Relaxed structures: amorphous Ge51Nb49 oxide

A learned potential made each cell by melting and quenching, and DFT then relaxed it at 0 K.

A cell of the glass, with its volume free (Ge16Nb16O72), relaxed in r2SCAN+rVV10:
104
Lattice="12.2193 0 0 0 12.2193 0 0 0 12.2193" pbc="T T T"
O 3.103 7.319 0.23
O 12.037 6.611 0.348
Ge 4.73 7.994 0.327
Ge 2.74 5.62 0.516
O 5.931 6.757 0.536
O 11.924 10.361 0.55
O 9.279 6.491 0.937
O 4.138 4.719 0.959
O 10.002 3.894 1.428
O 7.173 4.573 1.509
O 4.784 9.166 1.599
O 0.627 3.587 1.651
O 2.1 9.938 1.927
Ge 0.372 9.855 2.047
O 1.764 6.003 2.118
Ge 12.212 6.645 2.065
Nb 8.739 5.14 2.21
Nb 11.436 3.425 2.615
O 12.155 8.273 2.65
Ge 3.49 9.318 2.738
O 11.262 1.471 2.857
O 11.215 5.62 3.03
O 11.97 10.955 3.23
O 8.34 6.521 3.512
O 3.399 7.791 3.63
Ge 2.518 6.328 3.766
O 9.351 3.85 3.88
O 4.08 10.455 3.896
O 6.429 8.671 4.014
O 6.706 11.408 3.967
Nb 11.224 0.173 4.166
O 5.831 5.942 4.308
O 9.525 11.569 4.33
O 3.311 4.949 4.428
O 12.118 3.772 4.478
Ge 7.072 7.148 4.522
O 7.938 1.628 4.633
O 1.042 6.593 4.646
Ge 5.665 10.142 4.561
Ge 7.962 12.127 4.901
Nb 11.947 5.404 5.339
O 0.459 0.128 5.399
Ge 4.805 5.052 5.379
O 10.496 1.62 5.532
Nb 9.11 2.897 5.478
O 5.365 3.461 5.756
O 10.441 6.506 5.813
O 8.025 4.666 5.93
O 7.714 7.318 6.18
O 5.53 0.779 6.279
O 5.351 10.202 6.262
O 7.825 11.573 6.595
O 10.418 4.057 6.787
O 4.582 5.953 6.844
Nb 8.904 5.964 6.782
O 0.529 5.053 6.939
O 0.757 2.381 7.037
O 7.902 2.455 7.102
Nb 12.216 0.641 7.168
Nb 6.065 2.378 7.166
O 10.691 11.671 7.165
Nb 5.325 11.562 7.602
Ge 11.912 3.588 7.758
Ge 9.112 11.356 7.79
O 3.631 11.555 8.149
O 1.101 12.041 8.334
O 10.994 1.943 8.401
O 5.237 3.485 8.547
O 9.052 9.754 8.455
O 8.907 5.646 8.637
O 5.74 1.069 8.738
Nb 4.477 6.224 8.733
O 6.234 10.326 8.777
O 2.695 5.524 8.921
O 6.38 6.906 8.896
O 4.157 7.992 8.904
O 8.735 0.264 9.079
O 0.223 4 9.399
Ge 9.761 1.578 9.621
Nb 6.055 8.635 9.585
O 8.711 2.941 9.835
O 2.882 2.941 9.931
Ge 1.854 4.372 9.909
O 11.257 10.469 9.865
Nb 2.424 11.715 9.868
Nb 4.645 2.248 10.037
Ge 8.819 4.653 10.093
Nb 9.438 9.409 10.337
O 2.59 10.098 10.372
O 7.712 8.666 10.539
O 3.89 0.573 10.563
O 4.803 5.544 10.61
O 10.37 7.834 10.776
O 10.312 5.013 10.921
O 0.936 0.021 11.028
O 7.435 5.052 11.037
O 10.531 0.99 11.074
O 5.119 8.943 11.155
Nb 11.439 11.518 11.317
O 5.522 2.986 11.452
O 1.68 4.944 11.559
O 9.482 10.641 11.649
Ge 10.445 6.469 11.854
Nb 5.837 4.948 12.085

A cell of the glass, with its volume free (Ge16Nb16O72), relaxed in r2SCAN+rVV10:
104
Lattice="11.925 0 0 0 11.925 0 0 0 11.925" pbc="T T T"
O 0.249 8.495 0.135
O 2.945 7.824 0.233
O 6.012 8.203 0.202
Nb 0.521 10.654 0.165
Nb 7.441 0.329 0.447
O 0.992 5.638 0.397
O 8.805 8.503 0.383
Nb 4.357 9.029 0.46
O 11.704 0.402 0.584
Nb 10.255 1.673 0.845
O 8.323 2.257 0.852
Nb 11.019 4.92 0.851
O 9.253 4.694 1.375
O 8.979 0.045 1.776
O 1.318 10.3 1.801
O 6.408 0.061 1.889
O 4.377 9.692 2.142
Ge 8.664 8.586 2.219
O 10.456 2.324 2.517
Nb 8.119 3.455 2.497
O 6.595 4.227 2.494
O 11.647 4.75 2.612
O 10.367 8.767 2.634
O 8.211 6.98 2.731
O 7.769 9.873 2.869
Nb 7.806 11.837 3.423
O 7.802 1.769 3.518
O 1.086 2.39 3.614
Ge 1.111 10.269 3.561
Nb 11.645 3.322 4.001
O 9.119 4.364 4.006
O 11.568 11.15 3.964
Ge 8.834 6.075 4.117
O 3.181 7.903 4.137
O 0.697 8.63 4.114
Nb 4.093 9.334 4.091
O 2.658 10.713 4.135
Ge 10.925 8.336 4.262
O 5.878 8.466 4.263
O 6.167 11.558 4.563
O 10.374 6.739 4.672
O 9.046 11.63 4.872
O 10.527 2.041 5.089
O 7.592 6.262 5.324
Ge 6.189 7.278 5.44
O 10.347 9.322 5.641
O 0.301 4.194 5.689
O 4.858 6.101 5.697
Nb 10.727 11.313 5.681
O 4.352 10.016 5.991
O 0.541 0.18 6.146
Nb 5.477 11.406 6.27
O 4.588 1.209 6.445
Ge 9.652 2.22 6.577
O 7.935 2.572 6.655
O 7.161 10.79 6.939
O 6.287 8.014 7.035
O 5.694 3.846 7.187
O 10.151 0.667 7.251
Nb 4.235 5.536 7.335
Ge 0.031 3.84 7.365
O 3.238 3.817 7.407
O 11.915 7.6 7.425
Ge 4.445 2.555 7.507
O 2.658 6.52 7.529
O 10.218 3.573 7.558
O 8.838 7.945 7.62
O 11.312 10.453 7.561
Ge 7.379 3.789 7.795
O 7.93 5.424 7.933
Nb 10.49 8.752 7.889
Nb 0.471 0.442 7.998
O 0.67 2.3 7.967
Ge 1.127 6.629 8.356
Nb 7.258 7.123 8.425
O 0.478 5.028 8.55
O 5.132 11.167 8.469
O 2.201 11.847 8.47
O 5.404 6.136 8.623
Ge 7.086 10.761 8.695
O 3.159 9.136 8.809
O 8.971 10.383 9.033
O 7.359 0.527 9.116
O 4.704 2.009 9.152
O 7.285 3.223 9.448
O 6.645 9.171 9.402
Nb 3.476 10.698 9.4
O 11.458 0.077 9.659
O 10.599 8.284 9.68
Ge 6.338 1.786 9.787
O 1.424 7.295 9.915
O 7.829 7.272 10.237
Ge 9.911 11.351 10.158
O 1.859 10.748 10.909
O 9.232 0.678 11.145
Ge 7.324 8.789 11.089
O 4.403 10.393 11.166
O 6.132 1.391 11.443
Ge 10.462 8.211 11.45
O 10.573 10.156 11.394
O 7.423 10.554 11.459
Ge 1.403 7.138 11.649
O 10.483 6.493 11.767
O 11.045 3.197 11.912

A cell of the glass, with its volume free (Ge16Nb16O72), relaxed in r2SCAN+rVV10:
104
Lattice="12.6941 0 0 0 12.6941 0 0 0 12.6941" pbc="T T T"
O 3.363 0.448 0.04
O 0.384 4.369 0.049
O 7.923 4.743 0.027
O 6.027 1.552 0.376
Ge 4.3 1.847 0.437
O 8.765 1.936 0.534
Ge 9.152 3.636 0.565
O 2.384 8.752 0.803
Nb 7.529 0.491 0.859
Ge 6.553 5.316 0.921
O 0.124 1.403 1.104
O 0.049 10.056 1.125
Ge 11.462 8.917 1.303
O 6.354 11.907 1.656
O 5.887 3.978 1.821
O 4.13 6.919 1.781
Nb 1.875 10.297 1.777
O 1.401 12.212 1.785
O 9.047 12.21 1.786
O 5.907 9.204 2.033
O 3.877 2.094 2.144
O 12.167 7.527 2.122
O 6.88 6.506 2.168
O 10.099 9.573 2.157
O 9.372 3.882 2.291
O 3.697 10.803 2.554
Nb 12.482 0.634 2.747
O 11.596 11.716 2.923
Ge 4.709 3.383 2.964
Nb 5.481 10.919 3.03
O 7.813 1.495 3.113
Nb 9.671 11.145 3.126
O 10.908 1.669 3.16
Nb 6 7.794 3.229
Ge 9.363 2.478 3.333
Ge 3.342 6.262 3.251
O 3.491 4.541 3.425
O 1.405 9.363 3.381
Ge 0.53 7.839 3.485
O 1.671 6.524 3.579
O 7.81 10.76 3.686
O 5.582 12.53 4.129
O 0.956 0.865 4.249
O 4.529 7.082 4.247
Ge 6.521 1.268 4.39
O 5.538 2.731 4.356
O 7.462 7.813 4.444
O 5.711 9.602 4.51
O 9.688 9.529 4.784
O 9.83 12.24 4.804
O 9.237 3.184 4.917
O 12.226 7.812 4.901
Nb 7.646 9.546 5.218
Ge 11.091 8.875 5.678
O 7.259 1.315 5.968
O 11.914 10.427 5.99
Nb 1.007 0.834 6.18
Ge 10.841 11.818 6.151
O 6.95 11.02 6.445
O 11.888 0.45 6.584
Nb 8.446 2.703 6.574
O 1.28 2.42 6.728
O 8.286 9.013 6.931
O 10.664 7.946 7.062
O 7.6 4.029 7.231
O 2.06 12.315 7.298
O 9.77 11.433 7.505
O 9.792 2.048 7.747
Nb 8.007 10.98 7.973
Nb 9.436 8.26 8.539
O 8.91 6.732 9.071
Nb 1.827 11.569 9.054
O 7.638 12.481 9.097
O 12.692 11.151 9.231
Ge 10.511 2.182 9.318
O 8.159 9.667 9.276
O 11.838 1.057 9.491
O 11.165 3.739 9.651
O 10.898 8.834 9.698
O 2.746 10.089 9.797
O 1.991 0.075 10.318
O 1.08 4.32 10.321
Ge 11.723 12.196 10.293
O 10.063 11.681 10.446
Ge 8.677 0.076 10.488
O 9.239 1.736 10.466
O 11.744 6.38 10.829
Ge 11.707 8.123 11.023
O 0.71 8.576 11.148
Nb 11.947 4.598 11.169
O 3.918 8.126 11.583
Nb 2.39 9.285 11.565
O 12.516 12.238 11.826
O 1.497 2.097 11.892
Nb 2.016 3.968 11.877
O 7.766 12.348 11.898
O 3.835 3.264 12.221
O 10.509 4.036 12.267
O 2.688 5.733 12.341
O 5.574 6.014 12.353
O 2.198 10.951 12.399
O 10.803 8.414 12.47
Nb 1.417 0.364 12.583
Ge 4.032 6.76 12.688

A cell of the glass, with its volume free (Ge16Nb14O67), relaxed in r2SCAN+rVV10:
97
Lattice="11.5438 0 0 0 11.5438 0 0 0 11.5438" pbc="T T T"
Nb 7.956 3.291 0.221
Ge 8.771 0.581 0.519
O 9.477 2.247 0.519
Ge 4.869 7.774 0.684
O 8.603 4.908 0.766
O 1.529 4.851 0.937
O 3.377 6.873 0.903
Nb 9.741 8.962 0.852
O 6.158 6.738 1.287
O 5.003 9.401 1.311
Nb 3.86 10.958 1.456
O 6.835 2.813 1.616
O 9.75 7.254 1.633
O 11.306 9.41 1.739
O 2.456 9.563 1.714
O 8.171 9.415 1.863
O 8.094 0.536 2.151
O 5.161 0.733 2.166
Ge 9.292 5.711 2.222
O 0.815 6.983 2.402
O 2.552 0.539 2.625
O 10.635 4.801 2.752
Nb 1.056 5.062 2.814
Nb 1.26 8.711 2.792
Nb 6.646 1.385 3.039
O 1.144 3.105 2.98
Ge 6.349 6.432 3.003
O 2.859 5.277 3.349
O 7.989 5.907 3.358
O 5.507 4.989 3.499
Ge 8.257 10.023 3.51
O 9.77 10.848 3.679
O 5.87 7.948 3.769
Nb 1.851 1.673 3.851
O 6.823 11.006 3.958
O 2.527 8.076 4.191
O 7.541 2.547 4.348
O 0.224 0.916 4.41
O 3.476 2.938 4.378
O 0.657 9.699 4.445
Ge 4.095 4.649 4.455
O 8.361 8.697 4.661
O 3.891 10.352 4.698
O 5.405 1.139 4.849
O 0.712 5.37 4.866
Ge 11.02 10.963 4.882
Ge 6.782 8.222 5.284
Ge 5.421 10.95 5.337
O 5.315 3.654 5.742
Nb 2.624 9.214 5.694
O 2.418 1.33 5.76
Ge 7.028 3.204 5.875
O 3.48 5.409 5.988
O 6.495 6.659 5.954
Ge 1.743 5.906 6.111
Nb 4.049 2.053 6.165
O 6.285 9.675 6.189
O 10.147 11.186 6.375
O 7.97 4.44 6.646
O 1.634 7.605 6.66
O 1.463 10.406 6.7
O 4.659 0.302 6.987
O 8.813 7.191 7.034
O 3.913 8.899 6.963
O 6.941 2.062 7.232
Nb 7.431 6.027 7.573
O 3.599 3.06 7.703
O 1.681 5.382 7.846
Ge 9.909 10.997 8.093
O 5.549 5.156 8.23
O 6.433 7.754 8.228
Nb 3.762 4.884 8.392
O 11.308 7.422 8.446
O 9.075 9.502 8.365
O 3.474 6.897 8.518
Ge 1.466 10.522 8.455
Ge 1.586 7.255 8.628
O 8.825 0.709 8.682
Nb 4.829 8.345 8.712
Ge 4.304 0.107 8.801
Nb 9.552 7.706 8.808
O 2.582 0.277 8.885
O 11.427 11.058 8.973
Nb 7.228 1.672 9.086
O 2.039 8.997 9.096
O 8.382 6.197 9.243
O 5.098 10.173 9.156
O 5.382 1.357 9.366
O 7.529 3.371 9.846
O 3.431 4.785 10.237
O 1.391 6.702 10.328
O 5.034 7.838 10.51
O 9.68 8.224 10.672
O 7.44 1.086 11.019
Ge 2.45 5.818 11.373
O 3.681 11.476 11.367
O 9.672 10.801 11.542

A cell of the glass, with its volume free (Ge16Nb16O72), relaxed in r2SCAN+rVV10:
104
Lattice="12.1443 0 0 0 12.1443 0 0 0 12.1443" pbc="T T T"
O 3.827 10.369 0.077
Nb 1.079 1.156 0.308
O 3.96 3.752 0.386
Nb 9.852 0.925 0.545
O 1.981 8.431 0.454
O 5.49 0.366 0.597
Ge 3.825 11.946 0.934
O 1.542 2.752 0.968
O 11.156 9.523 1.153
O 9.172 11.482 1.357
O 11.81 0.413 1.563
O 3.158 5.899 1.6
O 2.18 0.12 1.754
Nb 2.638 7.594 1.929
Nb 3.129 3.818 2.112
O 9.897 1.891 2.21
Ge 10.075 10.323 2.304
O 3.965 8.656 2.744
O 4.213 11.503 2.699
O 6.611 9.678 2.811
O 3.319 2.115 2.893
O 1.129 7.482 2.974
O 9.207 9.02 2.984
O 1.608 4.419 3.101
O 8.298 4.731 3.104
O 10.657 6.452 3.085
O 4.563 4.33 3.331
Ge 4.981 10.001 3.262
Nb 11.179 1.051 3.378
O 10.743 11.356 3.585
Nb 2.515 0.487 3.736
O 0.852 1.459 3.804
Ge 9.9 5.009 3.808
O 7.13 7.241 3.791
O 11.132 3.724 3.895
Ge 11.908 7.237 4.028
Ge 7.766 8.877 3.986
O 1.607 11.016 4.386
Ge 0.55 4.357 4.463
Ge 7.589 5.718 4.477
O 11.803 8.821 4.768
Ge 5.163 3.796 4.869
O 4.76 10.335 4.95
O 10.525 1.338 5.131
O 5.783 2.183 5.163
O 0.214 5.96 5.155
O 3.488 0.797 5.266
O 9.15 5.52 5.35
Ge 1.131 9.649 5.343
O 7.435 10.089 5.305
O 6.299 5.007 5.411
O 2.476 8.553 5.405
O 9.015 8.268 5.499
O 3.225 5.98 5.696
O 1.297 3.594 5.829
O 5.577 7.987 5.853
O 3.968 3.511 6.207
Nb 3.879 7.704 6.376
Ge 2.586 4.573 6.536
Nb 5.733 10.07 6.574
O 9.743 11.193 6.645
Ge 10.13 0.761 6.705
Nb 4.789 1.4 6.656
Nb 8.878 9.503 6.797
O 5.728 11.965 6.945
O 0.698 9.941 7.023
O 8.687 1.646 7.174
O 4.221 9.445 7.419
O 7.267 9.512 7.746
O 3.252 1.079 7.828
O 11.429 1.114 7.837
O 5.588 2.483 8.047
O 2.092 4.986 8.138
O 3.828 6.93 8.123
O 10.276 8.79 8.059
O 0.821 7.551 8.587
Nb 11.973 9.259 8.559
Ge 8.382 1.939 8.865
O 7.772 3.59 9.114
O 11.623 11.057 9.101
Nb 2.351 6.618 9.213
Ge 6.03 3.541 9.352
O 7.384 0.661 9.549
Nb 11.444 0.698 9.725
Nb 3.134 0.794 9.684
O 2.545 11.045 9.721
O 9.845 1.752 9.792
O 4.993 4.852 9.854
O 3.252 2.735 9.956
O 4.883 0.326 10.092
O 2.891 8.273 10.143
O 1.079 1.141 10.234
O 0.095 9.081 10.591
O 2.487 5.498 10.759
Ge 3.641 4.161 10.862
O 5.954 2.708 10.96
Nb 2.429 9.775 11.128
Nb 6.404 0.962 11.199
O 10.539 11.575 11.261
O 11.384 1.72 11.693
O 2.984 0.815 11.797
Ge 11.627 10.255 11.786
O 1.039 11.056 11.921
O 8.164 1.331 12.037
